Relaxed crystal structures

Sn3TeSe2 (P3m1), relaxed in r2SCAN+rVV10:
{"group": "P3m1", "cell": {"a": 4.311, "c": 10.63}, "sites": [["Sn", "1a", 0, 0, 0], ["Te", "1b", "1/3", "2/3", 0.1686], ["Sn", "1c", "2/3", "1/3", 0.3619], ["Se", "1a", 0, 0, 0.5061], ["Sn", "1b", "1/3", "2/3", 0.6808], ["Se", "1c", "2/3", "1/3", 0.8257]]}

Sn3TeSe2 (Pnma), relaxed in r2SCAN+rVV10:
{"group": "Pnma", "cell": {"a": 11.849, "b": 12.692, "c": 4.616}, "sites": [["Sn", "4c", 0.1194, 0.75, 0.1247], ["Sn", "8d", 0.1203, 0.0732, 0.0902], ["Te", "4c", 0.866, 0.75, 0.4878], ["Se", "8d", 0.8498, 0.0836, 0.4938]]}

Sn3TeSe2 (Pnma), relaxed in r2SCAN+rVV10:
{"group": "Pnma", "cell": {"a": 11.825, "b": 4.218, "c": 13.948}, "sites": [["Sn", "4c", 0.1214, 0.25, 0.0239], ["Sn", "4c", 0.1209, 0.25, 0.3725], ["Sn", "4c", 0.1159, 0.25, 0.7092], ["Se", "4c", 0.8505, 0.25, 0.1625], ["Se", "4c", 0.8517, 0.25, 0.4986], ["Te", "4c", 0.8621, 0.25, 0.829]]}

Sn2GeTeSe2 (Pnma), relaxed in r2SCAN+rVV10:
{"group": "Pnma", "cell": {"a": 11.662, "b": 4.13, "c": 13.838}, "sites": [["Ge", "4c", 0.135, 0.25, 0.0229], ["Sn", "4c", 0.1218, 0.25, 0.3688], ["Sn", "4c", 0.1124, 0.25, 0.7095], ["Se", "4c", 0.8531, 0.25, 0.1611], ["Se", "4c", 0.8514, 0.25, 0.4991], ["Te", "4c", 0.8599, 0.25, 0.8425]]}

PbSn2TeSe2 (Pnma), relaxed in r2SCAN+rVV10:
{"group": "Pnma", "cell": {"a": 12.121, "b": 4.318, "c": 13.504}, "sites": [["Sn", "4c", 0.1196, 0.25, 0.0236], ["Sn", "4c", 0.1332, 0.25, 0.3721], ["Pb", "4c", 0.1178, 0.25, 0.7006], ["Se", "4c", 0.8526, 0.25, 0.1567], ["Se", "4c", 0.8458, 0.25, 0.4924], ["Te", "4c", 0.8696, 0.25, 0.8237]]}
